Relaxed structures: I4/mmm Ca4P2O(001) on Ia-3 Lu2O3(100)

5 cells of Ca4P2O(001) on 1 of Lu2O3(100), with [120] along [001]; the film is strained by +2.1% and +2.1% in the plane and −0.9% along its normal. The learned potential PET-MAD placed the film on the substrate, for up to three pairs of terminations. DFT then relaxed up to 6 Å on each side of the interface, with the rest of the substrate held and the rest of the film rigid, and the same atoms of each slab alone.

The strained slab of I4/mmm Ca4P2O(001) alone (60 Ca, 15 O and 30 P atoms), relaxed in r2SCAN+rVV10:
105
Lattice="10.2395 0 0 0 10.2395 0 0 0 33.6" pbc="T T F"
Ca 7.894 1.598 6.891
Ca 3.784 3.64 6.891
Ca 9.913 5.689 6.892
Ca 5.822 7.738 6.892
Ca 1.747 9.777 6.892
P 4.804 0.551 7.329
P 0.71 2.603 7.328
P 6.86 4.65 7.328
P 2.766 6.702 7.329
P 8.906 8.744 7.329
Ca 9.929 0.556 9.347
Ca 2.761 1.583 9.348
O 7.882 1.583 9.297
Ca 5.832 2.604 9.344
O 3.785 3.631 9.295
Ca 1.736 4.654 9.344
Ca 4.81 5.678 9.348
O 9.928 5.679 9.3
Ca 7.879 6.703 9.349
Ca 0.714 7.726 9.348
O 5.833 7.727 9.302
O 1.738 9.774 9.302
Ca 6.859 9.774 9.344
Ca 8.905 3.631 9.352
Ca 3.785 8.75 9.355
P 4.81 0.559 11.376
P 0.714 2.607 11.376
P 6.858 4.654 11.376
P 2.762 6.702 11.376
P 8.906 8.75 11.376
Ca 7.881 1.584 11.94
Ca 3.785 3.632 11.94
Ca 9.928 5.679 11.94
Ca 5.833 7.727 11.94
Ca 1.737 9.775 11.94
Ca 4.809 0.559 14.229
Ca 0.713 2.607 14.229
Ca 6.856 4.655 14.229
Ca 2.761 6.703 14.229
Ca 8.904 8.751 14.229
P 7.881 1.583 14.793
P 3.785 3.631 14.793
P 9.928 5.678 14.793
P 5.833 7.726 14.793
P 1.737 9.774 14.793
O 4.809 0.559 16.803
Ca 9.929 0.559 16.805
Ca 2.761 1.583 16.805
O 0.713 2.607 16.803
Ca 5.833 2.607 16.805
Ca 8.905 3.631 16.805
Ca 1.737 4.654 16.805
O 6.857 4.654 16.803
Ca 4.809 5.679 16.805
O 2.761 6.702 16.803
Ca 7.881 6.702 16.805
Ca 0.713 7.727 16.805
Ca 3.785 8.75 16.805
O 8.905 8.75 16.803
Ca 6.857 9.774 16.805
P 7.882 1.583 18.817
P 3.786 3.631 18.817
P 9.93 5.678 18.817
P 5.834 7.726 18.817
P 1.738 9.774 18.817
Ca 4.809 0.56 19.38
Ca 0.713 2.608 19.38
Ca 6.857 4.656 19.38
Ca 2.761 6.704 19.38
Ca 8.905 8.751 19.38
Ca 7.88 1.583 21.67
Ca 3.785 3.631 21.67
Ca 9.928 5.679 21.67
Ca 5.832 7.727 21.67
Ca 1.737 9.775 21.67
P 4.809 0.559 22.234
P 0.713 2.607 22.234
P 6.857 4.654 22.234
P 2.761 6.702 22.234
P 8.905 8.75 22.234
Ca 9.927 0.563 24.262
Ca 2.758 1.585 24.26
O 7.88 1.585 24.302
Ca 5.832 2.61 24.262
O 3.784 3.633 24.302
Ca 8.902 3.633 24.26
Ca 1.736 4.658 24.262
Ca 4.806 5.681 24.26
O 9.928 5.681 24.302
Ca 7.88 6.706 24.262
Ca 0.71 7.729 24.26
O 5.832 7.729 24.302
Ca 3.784 8.754 24.262
O 1.737 9.777 24.302
Ca 6.854 9.777 24.26
P 4.806 0.565 26.292
P 0.711 2.612 26.292
P 6.854 4.66 26.292
P 2.759 6.708 26.292
P 8.902 8.756 26.292
Ca 7.88 1.579 26.733
Ca 3.784 3.627 26.733
Ca 9.928 5.675 26.733
Ca 5.832 7.723 26.733
Ca 1.736 9.77 26.733

The interface (60 Ca, 64 Lu, 111 O and 30 P atoms), relaxed in r2SCAN+rVV10:
265
Lattice="10.2395 0 0 0 10.2395 0 0 0 57.6" pbc="T T F"
O 6.517 3.846 7.295
O 8.832 6.405 7.292
Lu 7.676 5.127 8.434
Lu 5.659 2.553 8.528
Lu 9.704 7.688 8.53
Lu 2.559 0.004 8.921
O 3.798 1.747 9.316
O 1.325 8.504 9.315
O 6.686 1.093 9.604
O 9.054 3.707 9.588
O 6.299 6.54 9.585
O 8.674 9.147 9.602
O 1.27 1.055 10.095
O 6.228 3.75 10.133
O 9.127 6.491 10.131
O 3.849 9.192 10.096
Lu 7.818 2.479 10.827
Lu 7.538 7.766 10.825
Lu 5.226 0.359 10.936
Lu 10.132 9.886 10.936
Lu 2.593 2.447 11.021
Lu 2.527 7.798 11.022
Lu 9.99 4.841 11.053
Lu 5.369 5.402 11.053
O 9.189 1.201 12.018
O 3.978 3.891 11.973
O 1.143 6.353 11.972
O 6.17 9.043 12.019
O 3.575 1.12 12.301
O 1.203 3.571 12.269
O 3.92 6.671 12.268
O 1.545 9.122 12.301
O 6.389 1.565 12.448
O 8.62 3.979 12.383
O 6.742 6.266 12.381
O 8.974 8.679 12.448
Lu 7.679 0.001 13.23
Lu 2.561 5.123 13.159
Lu 4.814 2.562 13.539
Lu 9.9 2.554 13.547
Lu 0.304 7.681 13.54
Lu 5.458 7.688 13.546
Lu 2.559 0 13.894
Lu 7.678 5.121 13.934
O 1.23 1.562 14.682
O 6.349 3.558 14.682
O 9.01 6.682 14.682
O 3.89 8.678 14.682
O 8.678 1.11 14.802
O 3.558 4.01 14.802
O 1.562 6.229 14.802
O 6.682 9.13 14.802
O 4.01 1.23 15.135
O 9.13 3.89 15.135
O 6.229 6.349 15.135
O 1.11 9.01 15.135
Lu 0 0.339 16.132
Lu 2.56 2.56 16.132
Lu 7.68 2.56 16.132
Lu 5.12 4.78 16.132
Lu 0 5.459 16.132
Lu 2.56 7.68 16.132
Lu 7.68 7.68 16.132
Lu 5.12 9.9 16.132
O 6.229 1.23 17.13
O 1.11 3.89 17.13
O 4.01 6.349 17.13
O 9.13 9.01 17.13
O 1.562 1.11 17.463
O 6.682 4.01 17.463
O 8.678 6.229 17.463
O 3.558 9.13 17.463
O 9.01 1.562 17.583
O 3.89 3.558 17.583
O 1.23 6.682 17.583
O 6.349 8.678 17.583
Lu 7.68 0 18.353
Lu 2.56 5.12 18.353
Lu 0.339 2.56 18.692
Lu 5.459 2.56 18.692
Lu 4.78 7.68 18.692
Lu 9.9 7.68 18.692
Lu 2.56 0 19.032
Lu 7.68 5.12 19.032
O 3.89 1.562 19.802
O 9.01 3.558 19.802
O 6.349 6.682 19.802
O 1.23 8.678 19.802
O 6.682 1.11 19.922
O 1.562 4.01 19.922
O 3.558 6.229 19.922
O 8.678 9.13 19.922
O 1.11 1.23 20.254
O 6.229 3.89 20.254
O 9.13 6.349 20.254
O 4.01 9.01 20.254
Lu 5.12 0.339 21.252
Lu 2.56 2.56 21.252
Lu 7.68 2.56 21.252
Lu 0 4.78 21.252
Lu 5.12 5.459 21.252
Lu 2.56 7.68 21.252
Lu 7.68 7.68 21.252
Lu 0 9.9 21.252
O 9.13 1.23 22.25
O 4.01 3.89 22.25
O 1.11 6.349 22.25
O 6.229 9.01 22.25
O 3.558 1.11 22.582
O 8.678 4.01 22.582
O 6.682 6.229 22.582
O 1.562 9.13 22.582
O 6.349 1.562 22.702
O 1.23 3.558 22.702
O 3.89 6.682 22.702
O 9.01 8.678 22.702
Lu 2.578 5.119 23.448
Lu 7.684 0.014 23.457
Lu 4.806 2.574 23.844
Lu 9.908 2.553 23.82
Lu 0.35 7.685 23.813
Lu 5.433 7.671 23.789
Lu 2.54 0.006 24.149
Lu 7.673 5.091 24.198
O 1.206 1.537 24.886
O 3.836 8.639 24.936
O 3.586 4.036 24.955
O 1.584 6.24 25.03
O 9.041 6.63 25.032
O 6.693 9.11 24.977
O 8.691 1.103 25.088
O 6.389 3.557 25.115
O 4.011 1.203 25.31
O 6.252 6.391 25.323
O 9.137 3.876 25.397
O 1.052 9.014 25.374
Lu 2.614 2.581 26.292
Lu 0.15 5.413 26.293
Lu 7.668 7.785 26.256
Lu 5.082 9.855 26.318
Lu 7.77 2.416 26.441
Lu 5.094 4.873 26.426
Lu 0.034 0.32 26.471
Lu 2.477 7.76 26.489
O 6.381 1.045 27.151
O 1.132 3.85 27.319
O 3.72 6.259 27.334
O 9.051 8.996 27.433
O 1.704 1.079 27.575
O 4.008 3.511 27.559
O 6.318 8.574 27.641
O 1.017 6.662 27.82
O 3.714 8.986 27.807
O 9.034 1.502 28.033
O 6.181 5.455 28.283
Lu 7.466 10.107 28.519
Lu 2.384 5.057 28.617
Lu 5.002 7.304 28.689
Lu 0.732 2.421 28.989
Ca 3.307 0.569 29.144
Ca 10.234 8.05 29.322
O 2.545 3.122 29.636
Ca 4.75 3.6 29.561
Ca 7.277 5.415 30.284
P 5.967 1.48 30.657
P 7.756 8.226 30.738
P 1.166 0.074 30.806
Ca 8.758 1.305 30.783
P 9.696 4.09 30.812
P 3.79 6.147 30.813
Ca 1.643 5.142 32.661
Ca 2.63 8.259 32.743
Ca 3.708 1.082 32.795
O 6.771 5.191 32.808
Ca 5.688 7.258 32.8
Ca 8.869 6.215 32.932
Ca 6.699 10.189 32.924
O 8.775 1.092 33.003
Ca 0.692 2.116 32.954
Ca 7.74 3.153 33.022
Ca 4.657 4.216 33.012
Ca 9.83 9.224 32.955
O 2.7 3.124 33.138
O 0.642 7.194 33.095
O 4.648 9.262 33.142
P 1.634 0.053 34.869
P 5.73 2.1 34.869
P 9.826 4.148 34.869
P 3.682 6.196 34.869
P 7.778 8.244 34.869
Ca 8.8 1.075 35.432
Ca 2.657 3.123 35.432
Ca 6.753 5.171 35.432
Ca 0.609 7.219 35.432
Ca 4.705 9.267 35.432
Ca 1.633 0.052 37.722
Ca 5.728 2.1 37.722
Ca 9.824 4.148 37.722
Ca 3.68 6.196 37.722
Ca 7.776 8.244 37.722
P 8.8 1.077 38.286
P 2.657 3.124 38.286
P 6.753 5.172 38.286
P 0.609 7.22 38.286
P 4.705 9.268 38.286
O 1.633 0.053 40.296
Ca 6.753 0.052 40.297
Ca 3.681 1.076 40.297
Ca 0.609 2.1 40.297
O 5.729 2.101 40.296
Ca 7.777 3.124 40.297
Ca 4.705 4.148 40.297
O 9.825 4.149 40.296
Ca 1.633 5.172 40.297
O 3.681 6.196 40.296
Ca 8.801 6.196 40.297
Ca 5.729 7.22 40.297
Ca 2.657 8.244 40.297
O 7.777 8.244 40.296
Ca 9.825 9.268 40.297
P 8.802 1.077 42.309
P 2.658 3.124 42.309
P 6.754 5.172 42.309
P 0.61 7.22 42.309
P 4.706 9.268 42.309
Ca 1.633 0.051 42.873
Ca 5.729 2.099 42.873
Ca 9.824 4.147 42.873
Ca 3.681 6.195 42.873
Ca 7.776 8.243 42.873
Ca 8.8 1.076 45.162
Ca 2.656 3.124 45.162
Ca 6.752 5.172 45.162
Ca 0.609 7.22 45.162
Ca 4.704 9.268 45.162
P 1.633 0.053 45.726
P 5.729 2.1 45.726
P 9.824 4.148 45.726
P 3.681 6.196 45.726
P 7.776 8.244 45.726
Ca 6.751 0.049 47.755
Ca 3.678 1.074 47.752
O 8.8 1.074 47.795
Ca 0.608 2.097 47.755
O 2.656 3.122 47.795
Ca 7.774 3.122 47.752
Ca 4.704 4.144 47.755
Ca 1.63 5.17 47.752
O 6.752 5.17 47.795
Ca 8.799 6.192 47.755
O 0.609 7.218 47.795
Ca 5.726 7.218 47.752
Ca 2.656 8.24 47.755
O 4.704 9.266 47.795
Ca 9.822 9.265 47.752
P 1.631 0.047 49.785
P 5.726 2.095 49.785
P 9.822 4.143 49.785
P 3.678 6.191 49.785
P 7.774 8.238 49.785
Ca 8.8 1.08 50.225
Ca 2.656 3.128 50.225
Ca 6.752 5.176 50.225
Ca 0.608 7.224 50.225
Ca 4.704 9.272 50.225
